Relaxed surfaces of KSiAs (P63mc)

Miller indices refer to the conventional cell with roughly a = 3.8 Å, c = 12.2 Å. A slab's termination, or an adsorbate's site, needn't be the most stable one. Unless it was free, the lattice is the bulk crystal's, which may come from another functional.

A (10-10) slab (10 As, 10 K and 10 Si atoms), relaxed in r2SCAN+rVV10:
30
Lattice="3.7695 0 0 0 12.5298 0 0 0 31.8823" pbc="T T F"
K 1.885 3.111 8.383
As 1.885 11.37 8.738
Si 0 0.381 8.764
K 0 8.725 9.579
As 0 5.333 9.835
Si 1.885 6.152 11.049
Si 1.885 12.454 10.951
K 0 2.631 11.869
As 0 11.284 12.083
K 1.885 8.765 13.168
As 1.885 5.086 13.27
Si 0 12.441 14.224
Si 0 6.19 14.382
K 1.885 2.536 15.347
As 1.885 11.315 15.33
K 0 8.8 16.536
As 0 5.05 16.552
Si 1.885 12.455 17.5
Si 1.885 6.176 17.658
As 0 11.351 18.613
K 0 2.501 18.714
As 1.885 5.019 19.799
K 1.885 8.896 20.013
Si 0 12.417 20.833
Si 0 6.189 20.932
As 1.885 11.597 22.047
K 1.885 2.46 22.303
As 0 5.105 23.144
Si 1.885 6.646 23.118
K 0 9.376 23.5

A (10-10) slab (10 As, 10 K and 10 Si atoms), relaxed in r2SCAN+rVV10:
30
Lattice="3.7695 0 0 0 12.5298 0 0 0 30.7941" pbc="T T F"
K 0 9.032 7.429
As 0 5.677 7.571
Si 1.885 11.88 8.588
Si 1.885 6.251 8.863
K 0 2.635 9.153
As 0 11.538 9.998
As 1.885 5.117 11.006
K 1.885 8.883 10.989
Si 0 6.236 12.124
Si 0 12.497 12.221
K 1.885 2.607 13.074
As 1.885 11.324 13.262
As 0 5.081 14.291
K 0 8.816 14.349
Si 1.885 6.23 15.378
Si 1.885 12.495 15.416
K 0 2.551 16.445
As 0 11.346 16.503
As 1.885 5.059 17.532
K 1.885 8.872 17.72
Si 0 6.232 18.573
Si 0 12.501 18.67
K 1.885 2.618 19.805
As 1.885 11.382 19.788
As 0 5.273 20.796
K 0 8.9 21.641
Si 1.885 12.516 21.931
Si 1.885 5.615 22.206
As 0 11.942 23.223
K 0 2.768 23.365

A (0001) slab (4 As, 4 K and 4 Si atoms), relaxed in r2SCAN+rVV10 with the first 2 atoms held:
12
Lattice="3.7695 0 0 0 6.5289 0 0 0 28.0898" pbc="T T F"
K 1.885 1.088 14.045
K 0 4.353 14.045
K 1.885 5.363 8.074
As 1.885 1.114 10.245
As 0 4.335 10.348
Si 0 0.035 11.414
Si 1.885 3.235 11.444
As 0 2.155 16.517
As 1.885 5.46 16.535
Si 1.885 3.284 17.609
Si 0 6.499 17.726
K 0 2.276 20.022

A (11-20) slab (12 As, 12 K and 12 Si atoms), relaxed in r2SCAN+rVV10:
36
Lattice="6.5289 0 0 0 12.5298 0 0 0 24.9837" pbc="T T F"
K 2.354 2.53 7.355
K 4.175 8.795 7.355
As 4.294 5.242 7.866
As 2.235 11.507 7.866
Si 0.466 0.236 8.69
Si 6.062 6.501 8.69
K 5.354 2.781 9.647
As 1.163 4.983 9.562
K 1.174 9.046 9.647
As 5.366 11.248 9.562
Si 3.315 0.033 9.734
Si 3.214 6.298 9.734
Si 6.481 6.162 11.405
Si 0.048 12.427 11.405
K 2.094 2.513 11.524
K 4.435 8.778 11.524
As 4.27 5.098 11.625
As 2.258 11.363 11.625
As 1.006 5.098 13.359
As 5.523 11.363 13.359
K 5.358 2.513 13.459
K 1.171 8.778 13.459
Si 3.216 6.162 13.579
Si 3.313 12.427 13.579
Si 0.051 0.033 15.249
Si 6.478 6.298 15.249
K 2.09 2.781 15.337
K 4.439 9.046 15.337
As 4.427 4.983 15.422
As 2.102 11.248 15.422
Si 3.731 0.236 16.294
Si 2.798 6.501 16.294
As 1.03 5.242 17.118
As 5.499 11.507 17.118
K 5.618 2.53 17.629
K 0.911 8.795 17.629

A (10-11) slab (10 As, 10 K and 10 Si atoms), relaxed in r2SCAN+rVV10 with the first 11 atoms held:
30
Lattice="3.7695 0 0 1.8847 12.9481 0 0 0 29.9063" pbc="T T F"
K 3.769 8.039 12.123
Si 1.885 5.241 12.519
K 3.769 1.427 12.649
Si 1.885 11.304 14.098
As 1.885 3.583 14.335
As 3.769 9.92 14.862
K 1.885 7.216 15.282
Si 3.769 4.418 15.677
K 1.885 0.604 15.808
Si 3.769 10.481 17.257
As 3.769 2.76 17.494
As 1.885 6.1 8.032
As 3.769 11.906 8.493
K 1.885 9.297 8.647
K 1.885 2.934 8.786
Si 3.769 0.334 9.206
Si 3.769 6.083 9.412
Si 3.769 12.124 10.953
As 3.769 4.449 11.173
As 1.885 10.687 11.741
As 1.885 9.12 18.022
K 3.769 6.519 18.553
Si 1.885 3.643 18.786
K 1.885 12.596 19.073
Si 1.885 9.435 20.503
As 1.885 2.092 20.656
As 3.769 8.201 21.378
K 1.885 5.442 21.9
Si 3.769 1.8 22.057
K 3.769 11.511 22.4
